Relaxed surfaces of TaOsAs (F-43m)

Miller indices refer to the conventional cell with roughly a = 6.0 Å. A slab's termination, or an adsorbate's site, needn't be the most stable one. Unless it was free, the lattice is the bulk crystal's, which may come from another functional.

A (111) slab (5 As, 5 Os and 5 Ta atoms), relaxed in r2SCAN with the first 7 atoms held:
15
Lattice="4.2329 0 0 -2.1164 3.6658 0 0 0 30.4526" pbc="T T F"
Os 0 0 11.77
Ta 0 2.444 12.634
As 0 0 14.362
Os 0 2.444 15.226
Ta 2.116 1.222 16.09
As 0 2.444 17.818
Os 2.116 1.222 18.682
As 0 2.444 7.691
Os 2.116 1.222 8.371
Ta 0 0 9.174
As 2.116 1.222 10.907
Ta 0 0 19.535
As 2.116 1.222 21.307
Os 0 0 22.131
Ta 0 2.444 22.939

A (110) slab (7 As, 7 Os and 7 Ta atoms), relaxed in r2SCAN:
21
Lattice="4.2329 0 0 0 5.9862 0 0 0 27.5986" pbc="T T F"
As 0 3.047 7.389
Ta 0 5.878 7.485
Os 2.116 1.401 7.561
Ta 2.116 2.974 9.508
Os 0 4.53 9.584
As 2.116 5.978 9.584
Ta 0 0.036 11.687
Os 2.116 1.526 11.678
As 0 3.014 11.69
As 2.116 0.032 13.799
Ta 2.116 3.027 13.799
Os 0 4.525 13.799
Ta 0 0.036 15.911
Os 2.116 1.526 15.921
As 0 3.014 15.908
Os 0 4.53 18.014
As 2.116 5.978 18.015
Ta 2.116 2.974 18.091
Os 2.116 1.401 20.038
Ta 0 5.878 20.114
As 0 3.047 20.21

A (331) slab (10 As, 10 Os and 10 Ta atoms), relaxed in r2SCAN with the first 12 atoms held:
30
Lattice="4.2329 0 0 2.1164 9.2253 0 0 0 27.9466" pbc="T T F"
As 4.233 3.884 11.57
Os 2.116 2.428 11.913
Ta 4.233 0.971 12.257
As 2.116 7.283 12.943
Os 4.233 5.827 13.287
Ta 2.116 4.37 13.63
As 2.116 1.457 14.317
Os 0 0 14.66
Ta 4.233 7.769 15.003
As 4.233 4.855 15.69
Os 2.116 3.399 16.033
Ta 4.233 1.942 16.377
As 4.233 2.62 7.738
Os 2.116 1.257 8.012
Ta 2.116 9.007 8.18
As 2.116 6.272 8.835
Os 4.233 4.782 9.164
Ta 2.116 3.349 9.463
As 2.116 0.415 10.291
Os 2.116 8.24 10.562
Ta 4.233 6.743 10.848
As 2.116 8.246 17.076
Os 4.233 6.838 17.388
Ta 2.116 5.34 17.768
As 2.116 2.356 18.444
Os 4.233 0.94 18.797
Ta 4.233 8.646 19.162
As 4.233 5.94 19.89
Os 2.116 4.279 20.006
Ta 4.233 2.891 20.407

A (210) slab (20 As, 20 Os and 20 Ta atoms), relaxed in r2SCAN with the first 22 atoms held:
60
Lattice="7.3316 0 0 -2.4439 10.9292 0 0 0 28.2855" pbc="T T F"
Ta 4.888 1.093 12.135
As 6.11 3.825 12.135
Ta 0 6.558 12.135
As 1.222 9.29 12.135
Os 3.666 3.279 12.804
Os -1.222 8.743 12.804
As 0 0 13.473
Ta 1.222 2.732 13.473
As 2.444 5.465 13.473
Ta 3.666 8.197 13.473
Os 0 4.918 14.143
Os 2.444 10.383 14.143
As 3.666 1.639 14.812
Ta 4.888 4.372 14.812
As -1.222 7.104 14.812
Ta 0 9.836 14.812
Os 1.222 1.093 15.481
Os 3.666 6.558 15.481
Ta 6.11 0.546 16.151
As 0 3.279 16.151
Ta 1.222 6.011 16.151
As 2.444 8.743 16.151
Os 6.066 2.025 7.685
As -0.008 10.03 7.998
As 4.909 4.201 8.121
Ta 3.703 1.591 8.178
Os 2.496 3.703 8.888
Os 4.953 9.343 8.946
As 1.362 5.907 9.201
Ta 2.462 8.759 9.302
Ta -0.031 3.296 9.428
As 6.133 0.471 9.486
Ta -0.163 7.984 9.697
Os -1.169 5.524 10.089
Os 1.246 10.87 10.16
Ta 3.695 4.916 10.744
As 2.433 2.182 10.818
As 4.752 7.624 10.763
Ta -1.254 10.48 10.819
Os 2.391 7.148 11.379
Os -0.016 1.669 11.49
Os 4.876 2.726 16.808
Os 0.004 8.2 16.826
Ta 2.435 2.159 17.543
As 3.685 4.879 17.467
Ta 4.877 7.624 17.535
As -1.21 10.347 17.488
Os 1.259 4.417 18.145
Os 3.643 9.852 18.103
As 4.804 1.048 18.84
Ta 6.126 3.771 18.839
As -0.07 6.581 18.9
Ta 1.231 9.122 18.919
Os 2.401 0.422 19.419
Os 4.746 5.928 19.411
Ta 2.316 5.646 20.011
Ta 4.844 10.868 20.076
As 1.254 2.761 20.206
As 3.603 8.232 20.169
Os 6.172 2.06 20.622
